Relaxed structures from a DFT study of these cases:
- an antiparallel bilayer of ZrSe2 in AbC AcB stacking; at -2% biaxial strain, sites lettered from the bottom, anions in capitals
- an antiparallel bilayer of ZrSe2 midway between AbC AcB and AbC BaC stacking; at -2% biaxial strain, sites lettered from the bottom, anions in capitals
- an antiparallel bilayer of ZrSe2 in AbC CbA stacking; at -2% biaxial strain, sites lettered from the bottom, anions in capitals
- an antiparallel bilayer of ZrSe2 sliding from AbC AcB to AbC BaC stacking; at -2% biaxial strain, sites lettered from the bottom, anions in capitals
- an antiparallel bilayer of ZrSe2 with its upper layer shifted 1/6 of the cell's long diagonal from AbC CbA stacking; at -2% biaxial strain, sites lettered from the bottom, anions in capitals
- an antiparallel bilayer of ZrSe2 with its upper layer shifted 5/12 of the cell's long diagonal from AbC CbA stacking; at -2% biaxial strain, sites lettered from the bottom, anions in capitals

They can include metastable forms, forms that only their symmetry keeps from distorting, and reference structures, such as a clean host or a free molecule. Many lattices were held, and may come from another functional.

A free-standing sheet (2 Se and 1 Zr atoms), relaxed in r2SCAN+rVV10:
3
Lattice="3.2178 -1.8578 0 3.2178 1.8578 0 0 0 18" pbc="T T F"
Se 0 0 7.399
Zr 2.145 0 9
Se 4.29 0 10.601

A free-standing sheet (4 Se and 2 Zr atoms), relaxed in r2SCAN+rVV10:
6
Lattice="3.2178 -1.8578 0 3.2178 1.8578 0 0 0 24" pbc="T T F"
Se 0 0 6.962
Zr 2.145 0 8.564
Se 4.29 0 10.165
Se 4.29 0 13.835
Zr 2.145 0 15.436
Se 0 0 17.038

A free-standing sheet (4 Se and 2 Zr atoms), relaxed in r2SCAN+rVV10 with the layers' lateral shift held:
6
Lattice="3.2178 -1.8578 0 3.2178 1.8578 0 0 0 24" pbc="T T F"
Se 0.001 0 7.074
Zr 2.148 0 8.676
Se 4.286 0 10.278
Se 5.367 0 13.722
Zr 3.214 0 15.324
Se 1.072 0 16.926

A free-standing sheet (4 Se and 2 Zr atoms), relaxed in r2SCAN+rVV10:
6
Lattice="3.2178 -1.8578 0 3.2178 1.8578 0 0 0 24" pbc="T T F"
Se 0 0 7.213
Zr 2.145 0 8.816
Se 4.29 0 10.418
Se 0 0 13.581
Zr 4.29 0 15.185
Se 2.145 0 16.786

A free-standing sheet (4 Se and 2 Zr atoms), relaxed in r2SCAN+rVV10 with the layers' lateral shift held:
6
Lattice="3.2178 -1.8578 0 3.2178 1.8578 0 0 0 24" pbc="T T F"
Se 6.435 0 7.194
Zr 2.145 0 8.796
Se 4.292 0 10.398
Se 0.535 0 13.602
Zr 4.828 0 15.204
Se 2.682 0 16.806

A free-standing sheet (4 Se and 2 Zr atoms), relaxed in r2SCAN+rVV10 with the layers' lateral shift held:
6
Lattice="3.2178 -1.8578 0 3.2178 1.8578 0 0 0 24" pbc="T T F"
Se 0 0 7.176
Zr 2.145 0 8.778
Se 4.29 0 10.38
Se 1.073 0 13.62
Zr 5.363 0 15.222
Se 3.218 0 16.824

A free-standing sheet (2 Se and 1 Zr atoms), relaxed in r2SCAN+rVV10:
3
Lattice="3.1953 -1.8578 0 3.1953 1.8578 0 0 0 18" pbc="T T F"
Se 6.387 0 7.393
Zr 2.13 0 9
Se 4.264 0 10.607

A free-standing sheet (2 Se and 1 Zr atoms), relaxed in r2SCAN+rVV10:
3
Lattice="3.2403 -1.8578 0 3.2403 1.8578 0 0 0 18" pbc="T T F"
Se 0.003 0 7.404
Zr 2.16 0 9
Se 4.317 0 10.596

A free-standing sheet (2 Se and 1 Zr atoms), relaxed in rev-vdW-DF2:
3
Lattice="3.1983 -1.8465 0 3.1983 1.8465 0 0 0 18" pbc="T T F"
Se 0 0 7.376
Zr 2.132 0 9
Se 4.264 0 10.624

A free-standing sheet (4 Se and 2 Zr atoms), relaxed in rev-vdW-DF2:
6
Lattice="3.1983 -1.8465 0 3.1983 1.8465 0 0 0 24" pbc="T T F"
Se 0 0 6.979
Zr 2.132 0 8.605
Se 4.264 0 10.228
Se 4.264 0 13.772
Zr 2.132 0 15.395
Se 0 0 17.021

A free-standing sheet (4 Se and 2 Zr atoms), relaxed in rev-vdW-DF2 with the layers' lateral shift held:
6
Lattice="3.1983 -1.8465 0 3.1983 1.8465 0 0 0 24" pbc="T T F"
Se 0.001 0 7.086
Zr 2.136 0 8.712
Se 4.26 0 10.335
Se 5.335 0 13.664
Zr 3.194 0 15.289
Se 1.066 0 16.914

A free-standing sheet (4 Se and 2 Zr atoms), relaxed in rev-vdW-DF2:
6
Lattice="3.1983 -1.8465 0 3.1983 1.8465 0 0 0 24" pbc="T T F"
Se 0 0 7.216
Zr 2.132 0 8.842
Se 4.264 0 10.468
Se 0 0 13.532
Zr 4.264 0 15.159
Se 2.132 0 16.783

A free-standing sheet (4 Se and 2 Zr atoms), relaxed in rev-vdW-DF2 with the layers' lateral shift held:
6
Lattice="3.1983 -1.8465 0 3.1983 1.8465 0 0 0 24" pbc="T T F"
Se 6.396 0 7.198
Zr 2.132 0 8.823
Se 4.265 0 10.449
Se 0.531 0 13.551
Zr 4.798 0 15.178
Se 2.666 0 16.802

A free-standing sheet (4 Se and 2 Zr atoms), relaxed in rev-vdW-DF2 with the layers' lateral shift held:
6
Lattice="3.1983 -1.8465 0 3.1983 1.8465 0 0 0 24" pbc="T T F"
Se 0 0 7.18
Zr 2.133 0 8.805
Se 4.264 0 10.431
Se 1.066 0 13.569
Zr 5.331 0 15.195
Se 3.198 0 16.82

A free-standing sheet (2 Se and 1 Zr atoms), relaxed in rev-vdW-DF2:
3
Lattice="3.1759 -1.8465 0 3.1759 1.8465 0 0 0 18" pbc="T T F"
Se 6.348 0 7.37
Zr 2.117 0 9
Se 4.238 0 10.63

A free-standing sheet (2 Se and 1 Zr atoms), relaxed in rev-vdW-DF2:
3
Lattice="3.2207 -1.8465 0 3.2207 1.8465 0 0 0 18" pbc="T T F"
Se 0.004 0 7.382
Zr 2.147 0 9
Se 4.291 0 10.618

A free-standing sheet (2 Se and 1 Zr atoms), relaxed in optB86b-vdW:
3
Lattice="3.1938 -1.8439 0 3.1938 1.8439 0 0 0 18" pbc="T T F"
Se 0 0 7.374
Zr 2.129 0 9
Se 4.258 0 10.626

A free-standing sheet (4 Se and 2 Zr atoms), relaxed in optB86b-vdW:
6
Lattice="3.1938 -1.8439 0 3.1938 1.8439 0 0 0 24" pbc="T T F"
Se 0 0 6.973
Zr 2.129 0 8.601
Se 4.258 0 10.227
Se 4.258 0 13.773
Zr 2.129 0 15.399
Se 0 0 17.027

A free-standing sheet (4 Se and 2 Zr atoms), relaxed in optB86b-vdW with the layers' lateral shift held:
6
Lattice="3.1938 -1.8439 0 3.1938 1.8439 0 0 0 24" pbc="T T F"
Se 0.001 0 7.079
Zr 2.133 0 8.707
Se 4.254 0 10.333
Se 5.328 0 13.667
Zr 3.19 0 15.294
Se 1.064 0 16.921

A free-standing sheet (4 Se and 2 Zr atoms), relaxed in optB86b-vdW:
6
Lattice="3.1938 -1.8439 0 3.1938 1.8439 0 0 0 24" pbc="T T F"
Se 0 0 7.21
Zr 2.129 0 8.837
Se 4.258 0 10.465
Se 0 0 13.534
Zr 4.258 0 15.164
Se 2.129 0 16.79

A free-standing sheet (4 Se and 2 Zr atoms), relaxed in optB86b-vdW with the layers' lateral shift held:
6
Lattice="3.1938 -1.8439 0 3.1938 1.8439 0 0 0 24" pbc="T T F"
Se 6.387 0 7.19
Zr 2.129 0 8.818
Se 4.259 0 10.445
Se 0.531 0 13.554
Zr 4.792 0 15.183
Se 2.662 0 16.81

A free-standing sheet (4 Se and 2 Zr atoms), relaxed in optB86b-vdW with the layers' lateral shift held:
6
Lattice="3.1938 -1.8439 0 3.1938 1.8439 0 0 0 24" pbc="T T F"
Se 0 0 7.173
Zr 2.13 0 8.8
Se 4.258 0 10.428
Se 1.064 0 13.572
Zr 5.323 0 15.2
Se 3.194 0 16.827

A free-standing sheet (2 Se and 1 Zr atoms), relaxed in optB86b-vdW:
3
Lattice="3.1714 -1.8439 0 3.1714 1.8439 0 0 0 18" pbc="T T F"
Se 6.339 0 7.368
Zr 2.114 0 9
Se 4.232 0 10.632

A free-standing sheet (2 Se and 1 Zr atoms), relaxed in optB86b-vdW:
3
Lattice="3.2161 -1.8439 0 3.2161 1.8439 0 0 0 18" pbc="T T F"
Se 0.004 0 7.38
Zr 2.144 0 9
Se 4.285 0 10.62

A free-standing sheet (2 Se and 1 Zr atoms), relaxed in LDA:
3
Lattice="3.1481 -1.8176 0 3.1481 1.8176 0 0 0 18" pbc="T T F"
Se 0 0 7.388
Zr 2.099 0 9
Se 4.197 0 10.612

A free-standing sheet (4 Se and 2 Zr atoms), relaxed in LDA:
6
Lattice="3.1481 -1.8176 0 3.1481 1.8176 0 0 0 24" pbc="T T F"
Se 0 0 7.076
Zr 2.099 0 8.691
Se 4.197 0 10.301
Se 4.197 0 13.699
Zr 2.099 0 15.309
Se 0 0 16.924

A free-standing sheet (4 Se and 2 Zr atoms), relaxed in LDA with the layers' lateral shift held:
6
Lattice="3.1481 -1.8176 0 3.1481 1.8176 0 0 0 24" pbc="T T F"
Se 0.001 0 7.18
Zr 2.099 0 8.795
Se 4.196 0 10.406
Se 5.248 0 13.593
Zr 3.148 0 15.206
Se 1.048 0 16.82

A free-standing sheet (4 Se and 2 Zr atoms), relaxed in LDA:
6
Lattice="3.1481 -1.8176 0 3.1481 1.8176 0 0 0 24" pbc="T T F"
Se 0 0 7.318
Zr 2.099 0 8.931
Se 4.197 0 10.543
Se 0 0 13.453
Zr 4.197 0 15.073
Se 2.099 0 16.681

A free-standing sheet (4 Se and 2 Zr atoms), relaxed in LDA with the layers' lateral shift held:
6
Lattice="3.1481 -1.8176 0 3.1481 1.8176 0 0 0 24" pbc="T T F"
Se 0 0 7.296
Zr 2.098 0 8.909
Se 4.198 0 10.523
Se 0.524 0 13.476
Zr 4.722 0 15.093
Se 2.624 0 16.704

A free-standing sheet (4 Se and 2 Zr atoms), relaxed in LDA with the layers' lateral shift held:
6
Lattice="3.1481 -1.8176 0 3.1481 1.8176 0 0 0 24" pbc="T T F"
Se 0.001 0 7.281
Zr 2.098 0 8.892
Se 4.197 0 10.507
Se 1.048 0 13.493
Zr 5.247 0 15.108
Se 3.149 0 16.719

A free-standing sheet (2 Se and 1 Zr atoms), relaxed in LDA:
3
Lattice="3.1261 -1.8176 0 3.1261 1.8176 0 0 0 18" pbc="T T F"
Se 6.247 0 7.382
Zr 2.084 0 9
Se 4.173 0 10.618

A free-standing sheet (2 Se and 1 Zr atoms), relaxed in LDA:
3
Lattice="3.1702 -1.8176 0 3.1702 1.8176 0 0 0 18" pbc="T T F"
Se 0.005 0 7.396
Zr 2.113 0 9
Se 4.222 0 10.604

A free-standing sheet (4 Se and 2 Zr atoms), relaxed in r2SCAN+rVV10 with the layers' lateral shift held:
6
Lattice="3.2178 -1.8578 0 3.2178 1.8578 0 0 0 24" pbc="T T F"
Se 3.218 1.855 7.135
Zr 2.145 -0.002 8.737
Se 4.29 0.004 10.339
Se 1.073 0.46 13.661
Zr 5.363 0.466 15.263
Se 3.218 0.467 16.865
